Relaxed point defects in Na2Sn3O7 (Pnma)

Each is one defect in a periodic cell, named by the atoms that it adds and removes. Nearby atoms may have rearranged, and its site needn't be the most stable one. Unless it was free, the lattice is the bulk crystal's, which may come from another functional.

One interstitial Na atom (Na25O84Sn36, charge +1), relaxed in r2SCAN:
145
Lattice="0 9.3697 0 0 0 11.8866 16.4666 0 0" pbc="T T T"
O 15.05 0.9 0.507
O 15.044 4.028 0.52
O 15.044 7.14 0.516
O 7.339 0.864 0.726
O 7.362 3.995 0.696
O 7.363 7.104 0.691
Na 5.07 8.278 0.742
Na 5.067 2.048 0.754
Na 5.087 5.169 0.751
O 12.432 2.484 1.141
O 12.429 8.701 1.133
O 12.431 5.592 1.176
Na 1.101 0.905 1.26
Na 1.098 4.029 1.262
Na 1.1 7.147 1.26
Sn 8.575 2.43 1.387
Sn 8.592 5.549 1.373
Sn 8.577 8.666 1.381
O 9.943 0.861 1.509
O 9.958 3.976 1.533
O 9.957 7.113 1.532
Sn 14.564 2.465 1.718
Sn 14.547 5.588 1.736
Sn 14.565 8.708 1.711
O 3.074 2.224 2.187
O 3.074 5.346 2.182
O 3.072 8.467 2.188
Sn 11.794 0.914 2.38
Sn 11.782 4.039 2.478
Sn 11.783 7.162 2.473
O 16.37 2.425 2.627
O 16.359 5.552 2.624
O 16.368 8.672 2.629
O 5.532 0.675 2.883
O 5.536 3.798 2.878
O 5.533 6.916 2.877
O 13.792 0.904 2.979
O 13.792 4.023 3.007
O 13.79 7.169 3.005
O 8.099 2.281 3.297
O 8.113 5.404 3.28
O 8.086 8.515 3.283
Sn 3.53 0.663 3.411
Sn 3.526 3.79 3.414
Sn 3.525 6.904 3.415
O 11.384 2.447 3.701
O 11.332 5.603 3.715
O 11.37 8.756 3.693
Sn 6.258 2.253 4.159
Sn 6.291 5.367 4.16
Sn 6.254 8.477 4.156
O 1.744 0.73 4.411
O 1.73 3.865 4.403
O 1.728 6.964 4.406
Sn 0.393 2.292 4.531
Sn 0.346 5.416 4.533
Sn 0.4 8.536 4.531
Na 9.257 3.839 4.638
Na 9.293 6.915 4.615
Na 8.898 0.661 4.722
O 4.175 2.242 4.731
O 4.187 5.359 4.726
O 4.172 8.478 4.729
Na 13.642 2.648 5.035
Na 13.745 8.613 4.982
O 15.606 0.732 5.199
O 15.607 3.845 5.209
Na 13.204 5.665 5.229
O 15.586 6.994 5.204
Na 11.259 0.92 5.295
O 6.734 0.683 5.381
O 6.792 3.806 5.374
O 6.79 6.934 5.372
O 9.709 2.178 6.503
O 9.644 5.361 6.475
O 9.711 8.555 6.497
O 0.86 2.289 6.62
O 0.843 5.415 6.615
O 0.857 8.533 6.62
Na 3.142 1.115 6.696
Na 3.128 4.239 6.688
Na 3.111 7.353 6.705
O 12.25 3.779 7.119
O 12.247 6.916 7.121
O 12.239 0.666 7.183
Na 7.117 5.377 7.234
Na 7.036 8.48 7.246
Sn 16.096 0.726 7.295
Na 7.038 2.265 7.256
Sn 16.095 3.846 7.302
Sn 16.085 6.97 7.297
O 14.716 2.285 7.417
O 14.708 5.405 7.418
O 14.713 8.535 7.411
Sn 10.148 3.797 7.697
Sn 10.149 6.925 7.685
Sn 10.086 0.667 7.871
O 5.133 4.048 8.147
O 5.13 7.181 8.145
O 5.129 0.93 8.156
Sn 12.926 2.217 8.439
Sn 12.917 5.338 8.432
Sn 12.924 8.46 8.429
O 8.247 0.73 8.622
O 8.329 3.83 8.575
O 8.332 6.997 8.569
O 2.661 2.478 8.828
O 2.665 5.602 8.82
O 2.661 8.725 8.825
O 10.902 2.243 9.013
O 10.901 5.353 8.956
O 10.904 8.453 9.014
O 0.084 0.87 9.202
O 0.085 3.994 9.207
O 0.083 7.116 9.202
Sn 4.662 2.491 9.384
Sn 4.673 5.614 9.372
Sn 4.662 8.734 9.383
O 13.37 0.647 9.665
O 13.368 3.778 9.66
O 13.374 6.897 9.654
Sn 1.899 0.91 10.097
Sn 1.902 4.034 10.097
Sn 1.901 7.155 10.094
O 6.496 5.549 10.338
O 6.464 2.441 10.38
O 6.464 8.659 10.382
Sn 7.799 0.868 10.542
Sn 7.858 3.987 10.489
Sn 7.858 7.112 10.486
Na 15.389 2.471 10.562
Na 15.38 5.594 10.568
Na 15.382 8.714 10.555
O 4.008 0.915 10.686
O 4.011 4.047 10.681
O 4.009 7.158 10.681
Na 11.356 0.404 11.085
Na 11.343 3.549 11.093
Na 11.364 6.67 11.08
O 9.064 2.418 11.183
O 9.092 5.549 11.169
O 9.065 8.686 11.177
O 1.398 2.469 11.306
O 1.399 5.592 11.303
O 1.398 8.713 11.304

One interstitial Sn atom (Na24O84Sn37, charge +4), loosely relaxed in r2SCAN:
145
Lattice="0 9.3697 0 0 0 11.8866 16.4666 0 0" pbc="T T T"
O 15.163 6.984 0.638
O 7.432 0.766 0.671
O 15.386 0.78 0.715
O 15.068 3.78 0.651
O 7.429 3.879 0.668
Na 5.16 5.391 0.741
O 7.443 7.022 0.663
Na 5.322 8.517 0.745
Na 5.333 2.255 0.751
O 12.538 5.409 1.235
O 12.566 8.559 1.206
Sn 8.677 2.325 1.33
O 12.583 2.273 1.301
Sn 8.659 5.449 1.332
Sn 8.682 8.57 1.333
Sn 1.163 0.743 1.416
Na 1.127 3.995 1.403
Na 1.071 6.868 1.398
O 10.056 0.76 1.464
O 10.052 3.883 1.464
O 10.057 7.001 1.472
Sn 14.579 5.415 1.839
Sn 14.605 8.523 1.833
Sn 14.65 2.307 2.009
O 2.839 2.14 2.238
O 3.017 5.426 2.187
O 2.858 8.723 2.236
Sn 11.825 0.724 2.511
Sn 11.813 3.86 2.527
Sn 11.832 6.983 2.513
O 0.121 2.185 2.7
O 0.082 8.703 2.657
O 5.536 0.759 2.845
O 5.499 3.847 2.794
O 16.373 5.395 2.753
O 5.499 7.037 2.786
O 13.892 0.7 3.094
O 13.861 7 3.091
O 8.168 2.334 3.232
O 13.85 3.856 3.152
O 8.126 5.458 3.224
O 8.172 8.575 3.235
Sn 3.535 3.876 3.411
Sn 3.524 7.003 3.382
Sn 3.609 0.754 3.556
O 11.368 2.286 3.731
O 11.356 5.428 3.733
O 11.373 8.542 3.726
Sn 6.357 2.33 4.106
Sn 6.308 5.448 4.088
Sn 6.359 8.564 4.101
O 1.76 7.006 4.429
O 1.786 3.898 4.474
O 1.82 0.754 4.575
Na 9.351 0.785 4.594
Na 9.306 3.919 4.606
Na 9.345 7.016 4.602
Sn 0.49 2.328 4.73
O 4.219 2.366 4.705
Sn 0.384 5.453 4.67
O 4.215 5.452 4.68
O 4.219 8.51 4.7
Sn 0.449 8.577 4.691
Na 13.273 2.359 5.24
O 6.794 0.763 5.322
O 15.694 0.78 5.312
O 6.797 3.9 5.308
O 15.692 3.853 5.334
Na 13.16 5.462 5.286
O 6.778 7.001 5.313
O 15.674 7.05 5.324
Na 13.298 8.565 5.266
O 9.688 2.365 6.431
O 9.691 5.493 6.442
O 9.692 8.602 6.441
Na 3.503 7.007 6.524
Na 3.272 3.917 6.643
O 0.92 5.46 6.74
O 0.957 2.326 6.793
O 0.936 8.595 6.766
Na 3.011 0.746 6.861
O 12.342 0.795 7.103
O 12.333 3.947 7.089
O 12.331 7.058 7.128
Na 7.15 2.353 7.192
Na 7.187 5.479 7.183
Na 7.166 8.59 7.192
Sn 16.144 0.775 7.443
Sn 16.185 3.904 7.46
Sn 16.19 7.031 7.457
Sn 10.159 0.802 7.639
O 14.823 2.353 7.576
Sn 10.161 3.93 7.643
O 14.837 5.47 7.621
O 14.81 8.589 7.598
Sn 10.178 7.051 7.666
O 5.041 0.764 8.173
O 5.097 3.885 8.186
O 5.122 7.023 8.19
Sn 12.931 2.377 8.366
O 8.347 0.791 8.547
Sn 12.944 5.511 8.45
O 8.358 7.037 8.547
Sn 12.939 8.627 8.467
O 8.349 3.911 8.553
O 10.929 2.37 8.913
O 10.929 5.485 8.929
O 10.928 8.631 8.934
O 2.65 2.343 9.042
O 2.691 5.454 8.986
O 2.657 8.555 9.036
O 0.17 0.745 9.362
Sn 4.705 2.327 9.43
O 0.188 3.877 9.397
Sn 4.714 5.458 9.421
O 0.171 7.047 9.397
Sn 4.714 8.573 9.439
O 13.34 0.86 9.715
O 13.338 3.927 9.669
O 13.384 7.067 9.708
Sn 1.994 0.752 10.206
Sn 2.01 3.921 10.252
Sn 1.983 6.995 10.256
O 6.515 2.322 10.36
O 6.52 5.464 10.361
O 6.532 8.571 10.359
Sn 7.883 0.766 10.46
Sn 7.862 3.89 10.46
Sn 7.917 7.014 10.461
Na 15.369 5.483 10.608
Na 15.325 8.528 10.594
Na 15.781 2.307 10.703
O 4.076 0.765 10.775
O 4.07 3.884 10.794
O 4.061 7.02 10.794
Na 11.001 0.711 10.879
Na 10.961 4.054 10.878
O 9.142 2.331 11.122
O 9.13 5.441 11.133
O 9.151 8.587 11.131
Na 11.459 7.079 11.167
Na 13.423 2.512 11.272
O 1.451 5.447 11.476
O 1.441 2.161 11.645
O 1.434 8.734 11.648

One interstitial Sn atom (Na24O84Sn37, charge +2), loosely relaxed in r2SCAN:
145
Lattice="0 9.3697 0 0 0 11.8866 16.4666 0 0" pbc="T T T"
O 14.825 0.669 0.51
O 14.906 3.848 0.578
O 14.893 6.858 0.576
O 7.364 0.717 0.697
O 7.31 3.82 0.729
O 7.343 6.938 0.706
Na 5.025 2.532 0.773
Na 5.018 5.67 0.768
Na 5.065 8.792 0.768
O 12.382 8.456 1.24
Na 1.163 0.693 1.308
O 12.386 2.228 1.27
Na 1.167 3.809 1.313
O 12.413 5.339 1.325
Na 1.171 6.951 1.316
Sn 8.533 5.384 1.422
Sn 8.58 8.505 1.407
Sn 8.524 2.258 1.455
O 9.928 3.813 1.531
O 9.936 6.928 1.516
O 9.912 0.718 1.586
Sn 14.507 2.238 1.802
Sn 14.497 8.463 1.801
Sn 14.562 5.343 1.946
O 3.078 2.432 2.21
O 3.08 5.551 2.214
O 3.085 8.677 2.203
Sn 11.71 0.645 2.582
O 16.342 2.28 2.612
Sn 11.738 3.773 2.584
Sn 11.722 6.888 2.558
O 16.335 8.526 2.607
O 16.412 5.406 2.663
O 5.547 0.869 2.919
O 5.543 3.983 2.935
O 5.546 7.106 2.917
O 13.747 0.656 3.061
O 13.764 3.761 3.124
O 13.754 6.921 3.112
O 8.103 5.506 3.325
O 8.098 8.631 3.304
Sn 3.537 0.868 3.442
O 8.096 2.403 3.353
Sn 3.54 3.989 3.448
Sn 3.543 7.117 3.44
O 11.287 2.211 3.8
O 11.27 5.328 3.797
O 11.275 8.441 3.784
Sn 6.27 2.42 4.229
Sn 6.281 5.542 4.212
Sn 6.285 8.665 4.2
O 1.704 0.823 4.373
O 1.734 3.934 4.414
O 1.732 7.089 4.406
Sn 0.355 2.389 4.534
Sn 0.352 8.636 4.53
Sn 0.412 5.515 4.582
Na 9.245 0.852 4.686
Na 9.266 3.983 4.665
Na 9.262 7.104 4.663
O 4.168 2.416 4.77
O 4.171 5.549 4.765
O 4.176 8.671 4.758
O 15.587 0.827 5.207
Na 13.348 1.97 5.161
O 15.618 3.966 5.216
Na 13.366 5.085 5.177
O 15.616 7.068 5.218
Na 13.365 8.201 5.158
O 6.786 0.849 5.418
O 6.778 3.983 5.431
O 6.785 7.104 5.413
O 9.608 2.417 6.525
O 9.59 5.565 6.489
O 9.594 8.684 6.512
O 0.852 2.381 6.623
O 0.848 8.645 6.626
Na 3.099 0.544 6.697
Na 3.117 3.656 6.692
O 0.877 5.515 6.652
Na 3.171 6.806 6.678
O 12.205 0.899 7.136
O 12.22 3.993 7.087
O 12.225 7.129 7.086
Na 7.094 5.549 7.248
Na 7.099 8.67 7.25
Sn 16.082 0.827 7.299
Na 7.101 2.42 7.262
Sn 16.104 3.951 7.303
Sn 16.107 7.08 7.307
O 14.716 2.401 7.392
O 14.725 5.52 7.406
O 14.706 8.62 7.423
Sn 10.122 0.862 7.724
Sn 10.093 4.007 7.663
Sn 10.105 7.122 7.691
O 5.14 0.655 8.155
O 5.17 3.779 8.186
O 5.142 6.905 8.161
Sn 12.898 5.575 8.323
Sn 12.928 2.459 8.379
Sn 12.9 8.689 8.389
O 8.326 0.852 8.631
O 8.313 3.954 8.644
O 8.315 7.067 8.629
O 2.665 2.225 8.824
O 2.661 5.345 8.827
O 2.663 8.475 8.827
O 10.905 2.501 9.006
O 10.891 5.541 8.956
O 10.9 8.67 8.96
O 0.086 0.699 9.207
O 0.112 3.807 9.209
O 0.092 6.94 9.224
Sn 4.66 2.207 9.377
Sn 4.647 5.351 9.371
Sn 4.668 8.47 9.38
O 13.473 0.892 9.556
O 13.422 4.042 9.579
O 13.299 7.114 9.646
Sn 1.9 0.668 10.099
Sn 1.932 3.782 10.101
Sn 1.924 6.927 10.101
O 6.45 2.225 10.405
O 6.42 5.423 10.415
O 6.464 8.53 10.384
Sn 7.859 0.695 10.524
Sn 7.678 3.834 10.509
Sn 7.794 6.958 10.518
Na 15.439 2.233 10.572
Na 15.726 5.312 10.642
Na 15.444 8.493 10.571
O 3.996 0.665 10.689
O 4.018 3.784 10.69
O 4.004 6.919 10.69
Sn 10.868 3.678 11.031
Na 11.006 7.364 10.989
O 9.073 2.361 11.196
O 9.06 5.319 11.185
O 9.046 8.495 11.201
O 1.386 2.234 11.313
O 1.438 5.356 11.319
Na 13.344 5.555 11.265
O 1.379 8.481 11.314
Na 12.573 0.688 11.502

One interstitial Sn atom (Na24O84Sn37, charge +3, atomic moments summing to 0.9 μB), loosely relaxed in r2SCAN:
145
Lattice="0 9.3697 0 0 0 11.8866 16.4666 0 0" pbc="T T T"
O 15.069 3.61 0.627
O 15.14 6.789 0.617
O 15.337 0.566 0.681
O 7.442 0.668 0.706
O 7.42 3.787 0.715
O 7.435 6.926 0.709
Na 5.185 2.741 0.833
Na 5.171 5.857 0.805
Na 5.254 8.98 0.785
O 12.545 5.18 1.222
O 12.543 8.347 1.207
Sn 1.086 0.502 1.302
O 12.575 2.062 1.278
Na 1.131 6.672 1.349
Sn 8.659 2.222 1.372
Na 1.219 3.777 1.377
Sn 8.648 5.344 1.376
Sn 8.675 8.464 1.368
O 10.062 0.656 1.469
O 10.054 3.774 1.475
O 10.061 6.889 1.47
Sn 14.604 5.218 1.834
Sn 14.583 8.315 1.822
Sn 14.643 2.098 1.961
O 3.101 5.681 2.238
O 2.964 8.869 2.225
O 3.099 2.565 2.258
Sn 11.822 0.508 2.516
Sn 11.816 3.64 2.534
Sn 11.823 6.756 2.511
O 0.039 8.505 2.648
O 0.081 2.114 2.686
O 16.411 5.274 2.724
O 5.588 0.987 2.864
O 5.597 4.108 2.888
O 5.565 7.251 2.851
O 13.884 0.493 3.081
O 13.859 3.644 3.132
O 13.851 6.777 3.081
O 8.202 2.461 3.273
O 8.188 5.594 3.272
O 8.203 8.71 3.264
Sn 3.614 1.019 3.485
Sn 3.606 4.126 3.48
Sn 3.581 7.232 3.461
O 11.395 2.065 3.744
O 11.386 5.204 3.744
O 11.389 8.318 3.731
Sn 6.379 8.778 4.129
Sn 6.387 2.535 4.159
Sn 6.37 5.655 4.158
O 1.827 0.877 4.519
O 1.812 4.021 4.5
O 1.785 7.126 4.462
Sn 0.412 5.563 4.63
Sn 0.451 8.689 4.646
Na 9.348 0.962 4.66
Sn 0.487 2.448 4.66
Na 9.336 4.096 4.66
O 4.267 5.678 4.746
Na 9.347 7.211 4.668
O 4.247 8.786 4.702
O 4.277 2.546 4.764
Na 13.375 1.915 5.198
Na 13.372 5.026 5.188
Na 13.323 8.157 5.224
O 15.687 0.89 5.255
O 15.68 3.982 5.287
O 15.662 7.148 5.263
O 6.843 0.955 5.359
O 6.866 4.091 5.372
O 6.847 7.219 5.352
O 9.675 2.525 6.484
O 9.671 5.666 6.494
O 9.677 8.774 6.498
Na 3.268 0.385 6.685
O 0.918 2.444 6.736
O 0.893 5.579 6.716
O 0.904 8.685 6.718
Na 3.205 3.513 6.752
Na 3.148 6.61 6.776
O 12.296 0.965 7.149
O 12.282 4.119 7.121
Na 7.158 2.533 7.222
Na 7.155 5.655 7.225
O 12.278 7.245 7.167
Na 7.164 8.771 7.206
Sn 16.136 0.885 7.373
Sn 16.145 4.012 7.401
Sn 16.132 7.139 7.401
O 14.776 2.448 7.488
O 14.773 5.576 7.513
O 14.761 8.705 7.519
Sn 10.149 0.972 7.703
Sn 10.146 4.101 7.682
Sn 10.158 7.226 7.721
O 5.113 0.566 8.179
O 5.143 3.692 8.197
O 5.127 6.815 8.185
Sn 12.926 2.56 8.37
Sn 12.926 5.698 8.431
Sn 12.933 8.816 8.486
O 8.333 0.906 8.597
O 8.341 4.025 8.609
O 8.337 7.155 8.6
O 2.676 2.167 8.92
O 2.68 5.266 8.913
O 2.669 8.36 8.93
O 10.927 2.559 8.967
O 10.919 5.661 8.986
O 10.921 8.812 8.996
O 0.141 0.624 9.275
O 0.133 3.764 9.317
O 0.137 6.924 9.318
Sn 4.708 2.132 9.422
Sn 4.7 5.26 9.424
Sn 4.714 8.373 9.422
O 13.383 4.128 9.633
O 13.366 1.065 9.726
O 13.388 7.245 9.7
Sn 1.976 0.581 10.092
Sn 1.964 3.722 10.184
Sn 1.952 6.821 10.19
O 6.491 2.221 10.416
O 6.489 5.372 10.409
O 6.506 8.482 10.41
Sn 7.877 0.673 10.499
Sn 7.828 3.795 10.5
Sn 7.889 6.925 10.503
Na 15.652 2.11 10.614
Na 15.421 5.336 10.6
Na 15.346 8.369 10.593
O 4.032 0.576 10.716
O 4.035 3.703 10.741
O 4.025 6.839 10.745
Na 10.895 4.118 10.84
Na 11.045 0.777 10.997
Na 11.43 7.16 11.144
O 9.122 2.253 11.156
O 9.084 5.356 11.169
O 9.141 8.493 11.162
Na 13.289 2.901 11.344
O 1.429 2.067 11.445
O 1.431 5.27 11.407
O 1.406 8.486 11.479

O in place of one Na atom (Na23O85Sn36, charge +1), loosely relaxed in r2SCAN:
144
Lattice="0 9.3697 0 0 0 11.8866 16.4666 0 0" pbc="T T T"
O 14.842 0.781 0.382
O 15.083 3.892 0.522
O 15.087 7.042 0.523
O 7.348 0.783 0.711
Na 5.073 2.338 0.714
O 7.349 3.91 0.715
Na 5.057 5.466 0.709
O 7.35 7.026 0.715
Na 5.075 8.594 0.714
O 12.313 2.353 1.121
O 12.313 8.581 1.123
Na 1.229 3.831 1.231
O 12.434 5.468 1.186
Na 1.226 7.101 1.23
Sn 8.562 2.349 1.407
Sn 8.568 5.468 1.41
Sn 8.562 8.587 1.406
O 9.918 0.783 1.565
Sn 14.372 2.33 1.568
O 9.938 3.912 1.569
O 9.938 7.024 1.57
Sn 14.373 8.603 1.569
Sn 14.543 5.467 1.725
O 0.521 0.779 2.113
O 3.124 2.385 2.192
O 3.118 5.464 2.207
O 3.124 8.546 2.191
Sn 11.709 0.783 2.51
Sn 11.758 3.911 2.497
Sn 11.757 7.022 2.499
O 16.326 2.007 2.617
O 16.356 5.464 2.597
O 16.327 8.924 2.618
O 5.548 0.78 2.923
O 13.754 0.781 2.9
O 13.814 3.843 2.939
O 5.574 3.918 2.946
O 5.574 7.013 2.946
O 13.814 7.091 2.94
O 8.112 2.339 3.322
O 8.138 5.467 3.33
O 8.112 8.594 3.322
Sn 3.522 0.78 3.356
Sn 3.569 3.911 3.441
Sn 3.568 7.02 3.439
O 11.359 2.354 3.744
O 11.358 8.581 3.743
O 11.385 5.466 3.751
Sn 6.292 2.34 4.208
Sn 6.323 5.466 4.218
Sn 6.292 8.591 4.208
O 1.68 3.892 4.299
O 1.68 7.038 4.299
O 1.774 0.78 4.47
Sn 0.331 5.465 4.511
Na 9.264 0.783 4.692
Sn 0.439 2.327 4.656
Na 9.295 3.89 4.67
Na 9.295 7.042 4.669
Sn 0.44 8.603 4.658
O 4.167 2.338 4.758
O 4.158 5.466 4.787
O 4.167 8.592 4.757
O 15.649 0.78 5.246
Na 13.304 2.345 5.214
O 15.602 3.854 5.174
O 15.602 7.076 5.174
Na 13.293 8.586 5.223
O 6.786 0.781 5.423
O 6.799 3.899 5.429
Na 13.11 5.465 5.352
O 6.799 7.032 5.428
O 9.675 2.342 6.504
O 9.687 5.465 6.498
O 9.675 8.588 6.503
Na 3.372 0.787 6.637
O 0.827 5.465 6.57
O 0.887 2.359 6.682
Na 3.257 3.917 6.711
Na 3.254 7.028 6.711
O 0.887 8.572 6.683
O 12.285 0.78 7.125
O 12.286 3.907 7.136
O 12.286 7.024 7.135
Na 7.145 2.342 7.281
Sn 16.081 3.914 7.308
Na 7.153 5.464 7.277
Sn 16.08 7.017 7.308
Na 7.144 8.586 7.282
Sn 16.13 0.78 7.387
O 14.707 5.465 7.398
O 14.749 2.334 7.452
O 14.748 8.597 7.453
Sn 10.172 0.78 7.715
Sn 10.168 3.903 7.717
Sn 10.168 7.028 7.716
O 5.196 0.784 8.175
O 5.183 3.901 8.154
O 5.182 7.036 8.154
Sn 12.937 2.341 8.451
Sn 12.932 5.467 8.477
Sn 12.937 8.588 8.452
O 8.365 0.78 8.614
O 8.362 3.906 8.611
O 8.361 7.025 8.611
O 2.719 5.468 8.786
O 2.717 2.326 8.854
O 2.717 8.61 8.856
O 10.934 2.344 8.991
O 10.929 5.465 8.998
O 10.933 8.586 8.991
O 0.118 3.932 9.196
O 0.117 7 9.196
O 0.148 0.782 9.274
Sn 4.71 2.345 9.393
Sn 4.721 5.468 9.375
Sn 4.71 8.591 9.393
O 13.396 0.78 9.662
O 13.412 3.901 9.677
O 13.412 7.031 9.679
Sn 1.952 3.91 10.066
Sn 1.952 7.025 10.067
Sn 1.956 0.783 10.227
O 6.518 2.346 10.372
O 6.522 5.467 10.365
O 6.519 8.588 10.372
Sn 7.875 0.783 10.519
Na 15.473 2.355 10.541
Sn 7.876 3.907 10.519
Sn 7.876 7.028 10.519
Na 15.474 8.576 10.542
Na 15.446 5.465 10.566
O 4.074 0.783 10.732
O 4.064 3.92 10.691
O 4.064 7.015 10.691
Na 11.311 0.781 11.104
Na 11.273 3.883 11.096
Na 11.275 7.046 11.097
O 9.108 2.348 11.215
O 9.111 5.468 11.214
O 9.108 8.589 11.215
O 1.425 2.404 11.3
O 1.454 5.467 11.283
O 1.425 8.531 11.301

O in place of one Na atom (Na23O85Sn36, charge -1), loosely relaxed in r2SCAN:
144
Lattice="0 9.3697 0 0 0 11.8866 16.4666 0 0" pbc="T T T"
O 15.004 0.793 0.545
O 15.009 3.92 0.553
O 15.013 7.037 0.556
O 7.372 0.797 0.674
O 7.378 3.921 0.676
Na 4.946 5.446 0.664
O 7.36 7.05 0.661
Na 5.108 8.547 0.739
Na 5.237 2.352 0.905
O 12.411 2.359 1.173
O 12.421 5.481 1.18
O 12.414 8.605 1.175
Na 1.08 0.79 1.34
Sn 8.622 2.36 1.335
Sn 8.591 5.488 1.337
Sn 8.602 8.603 1.335
Na 1.099 3.911 1.368
Na 1.072 7.042 1.367
O 9.977 0.791 1.468
O 9.975 3.93 1.472
O 9.97 7.042 1.472
Sn 14.516 2.356 1.756
Sn 14.533 5.479 1.776
Sn 14.519 8.603 1.762
O 3.095 2.338 2.203
O 3.063 5.449 2.183
O 3.084 8.585 2.182
Sn 11.76 0.796 2.49
Sn 11.761 3.924 2.488
Sn 11.759 7.042 2.486
O 16.322 2.348 2.645
O 16.332 5.475 2.681
O 16.323 8.601 2.656
O 5.567 3.881 2.846
O 5.57 7.033 2.825
O 5.56 0.781 2.855
O 13.758 0.798 3.039
O 13.759 3.915 3.043
O 13.758 7.045 3.043
O 8.146 2.343 3.244
O 8.14 5.471 3.249
O 8.143 8.589 3.246
Sn 3.541 0.77 3.436
Sn 3.552 3.903 3.441
Sn 3.553 7.013 3.399
O 11.295 2.36 3.713
O 11.299 5.484 3.717
O 11.297 8.604 3.715
Sn 6.325 2.339 4.135
Sn 6.312 5.466 4.115
Sn 6.315 8.584 4.119
O 1.699 0.78 4.358
O 1.707 3.886 4.359
O 1.724 7.036 4.373
Na 9.302 0.775 4.616
Sn 0.347 2.338 4.553
Na 9.312 3.909 4.608
Sn 0.387 5.463 4.589
Na 9.308 7.026 4.615
Sn 0.356 8.583 4.564
O 4.238 2.337 4.691
O 4.248 5.472 4.656
O 4.227 8.564 4.671
O 15.582 0.775 5.243
Na 13.336 2.37 5.184
O 15.589 3.896 5.245
Na 13.409 5.487 5.159
O 15.587 7.024 5.244
Na 13.34 8.6 5.182
O 6.839 0.774 5.332
O 6.832 3.908 5.335
O 6.823 7.027 5.335
O 9.655 2.343 6.46
O 9.65 5.465 6.462
O 9.654 8.592 6.462
O 0.837 2.337 6.647
O 0.84 8.573 6.649
Na 3.204 2.455 6.726
O 0.814 5.466 6.662
Na 3.244 7.846 6.674
O 12.27 0.777 7.107
O 12.266 3.901 7.107
O 12.263 7.027 7.107
Na 7.179 2.382 7.181
Na 7.084 5.468 7.214
Na 7.123 8.596 7.2
Sn 16.107 0.772 7.326
Sn 16.106 3.902 7.342
Sn 16.098 7.02 7.352
O 14.728 2.337 7.476
O 14.712 5.459 7.475
O 14.723 8.586 7.478
O 4.358 0.437 7.612
Sn 10.156 0.782 7.677
Sn 10.149 3.904 7.674
Sn 10.142 7.028 7.675
O 5.128 3.903 8.216
O 5.125 7.049 8.156
O 5.616 1.01 8.281
Sn 12.913 2.34 8.429
Sn 12.904 5.464 8.429
Sn 12.908 8.583 8.433
O 8.351 0.8 8.571
O 8.33 3.91 8.56
O 8.319 7.036 8.55
O 10.906 2.344 8.947
O 10.894 5.464 8.947
O 10.899 8.586 8.949
O 2.67 2.37 8.978
O 2.598 5.472 8.986
O 2.559 8.521 8.977
O 0.068 0.793 9.249
O 0.065 3.893 9.267
O 0.036 7.021 9.283
Sn 4.618 5.495 9.358
Sn 4.607 8.584 9.362
Sn 4.671 2.428 9.519
O 13.339 0.777 9.671
O 13.338 3.902 9.671
O 13.327 7.023 9.676
Sn 1.875 0.773 10.151
Sn 1.868 3.916 10.194
Sn 1.847 7.019 10.215
O 6.477 5.476 10.318
O 6.462 8.61 10.317
O 6.502 2.374 10.428
Sn 7.847 0.795 10.47
Sn 7.859 3.931 10.472
Sn 7.818 7.045 10.457
O 4.051 0.766 10.646
Na 15.34 2.346 10.591
Na 15.323 5.463 10.599
Na 15.337 8.599 10.595
O 4.031 7.033 10.735
O 4.023 3.956 10.795
Na 11.361 0.78 11.117
O 9.105 2.36 11.144
Na 11.354 3.898 11.113
O 9.086 5.495 11.141
Na 11.31 7.023 11.101
O 9.078 8.6 11.137
O 1.381 2.33 11.384
O 1.334 5.462 11.427
O 1.356 8.61 11.41
